Relaxed surfaces of MoGaAl (Amm2)

Miller indices refer to the conventional cell with roughly a = 3.6 Å, b = 3.6 Å, c = 13.5 Å. A slab's termination, or an adsorbate's site, needn't be the most stable one. Unless it was free, the lattice is the bulk crystal's, which may come from another functional.

A (001) slab (4 Al, 4 Ga and 4 Mo atoms), relaxed in RPBE with the first 4 atoms held:
12
Lattice="3.7082 0 0 0 3.6981 0 0 0 26.3869" pbc="T T F"
Mo 0 0 11.884
Al 1.854 1.849 12.268
Ga 0 1.849 14.119
Mo 1.854 0 14.559
Ga 0 0 7.289
Mo 1.854 1.849 7.771
Al 1.854 0 9.778
Ga 0 1.849 9.804
Ga 0 0 16.678
Al 1.854 1.849 16.657
Mo 0 1.849 18.679
Al 1.854 0 19.099

A (001) slab with H added as an adsorbate (8 Al, 8 Ga, 1 H and 8 Mo atoms), relaxed in RPBE with the first 16 atoms held:
25
Lattice="3.7082 3.6981 0 -3.7082 3.6981 0 0 0 26.3869" pbc="T T F"
Ga 0 0 6.039
Ga 0 3.698 6.039
Mo -1.854 1.849 6.521
Mo 1.854 1.849 6.521
Al -1.854 3.698 8.528
Al 1.854 3.698 8.528
Ga 0 1.849 8.554
Ga 0 5.547 8.554
Mo 0 0 10.634
Mo 0 3.698 10.634
Al -1.854 1.849 11.018
Al 1.854 1.849 11.018
Ga 0 1.849 12.869
Ga 0 5.547 12.869
Mo -1.854 3.698 13.309
Mo 1.854 3.698 13.309
Al -1.844 5.547 15.429
Al 1.841 5.547 15.429
Ga -0.001 0.001 15.45
Ga -0.001 3.697 15.45
Mo -0.003 5.547 17.418
Mo -0.001 1.849 17.475
Al -1.857 3.697 17.938
Al 1.852 3.699 17.938
H 0.003 1.849 19.234

A (001) slab with H added as an adsorbate (8 Al, 8 Ga, 1 H and 8 Mo atoms), relaxed in RPBE with the first 16 atoms held:
25
Lattice="3.7082 3.6981 0 -3.7082 3.6981 0 0 0 26.3869" pbc="T T F"
Ga 0 0 6.039
Ga 0 3.698 6.039
Mo -1.854 1.849 6.521
Mo 1.854 1.849 6.521
Al -1.854 3.698 8.528
Al 1.854 3.698 8.528
Ga 0 1.849 8.554
Ga 0 5.547 8.554
Mo 0 0 10.634
Mo 0 3.698 10.634
Al -1.854 1.849 11.018
Al 1.854 1.849 11.018
Ga 0 1.849 12.869
Ga 0 5.547 12.869
Mo -1.854 3.698 13.309
Mo 1.854 3.698 13.309
Al -1.852 1.849 15.385
Ga -3.706 3.698 15.39
Ga 0.002 3.698 15.397
Al -1.852 5.547 15.385
Mo 0.003 1.775 17.429
Mo 0.003 5.621 17.429
Al -1.736 3.698 17.862
Al 1.741 3.698 17.864
H -3.707 3.698 18.413

A (001) slab with H added as an adsorbate (8 Al, 8 Ga, 1 H and 8 Mo atoms), relaxed in RPBE with the first 16 atoms held:
25
Lattice="3.7082 3.6981 0 -3.7082 3.6981 0 0 0 26.3869" pbc="T T F"
Al -1.854 3.698 6.038
Al 1.854 3.698 6.038
Mo 0 1.849 6.458
Mo 0 5.547 6.458
Ga 0 0 8.459
Al -1.854 1.849 8.48
Al 1.854 1.849 8.48
Ga 0 3.698 8.459
Mo -1.854 3.698 10.578
Mo 1.854 3.698 10.578
Ga 0 1.849 11.018
Ga 0 5.547 11.018
Al -1.854 1.849 12.869
Al 1.854 1.849 12.869
Mo 0 0 13.253
Mo 0 3.698 13.253
Ga 0.004 1.85 15.365
Al -1.855 3.684 15.367
Al 1.855 3.712 15.37
Ga -0.004 5.547 15.365
Mo 1.854 1.849 17.415
Mo -1.854 1.851 17.357
Ga -0.001 0 17.907
Ga 0.001 3.699 17.906
H 1.854 1.852 19.17
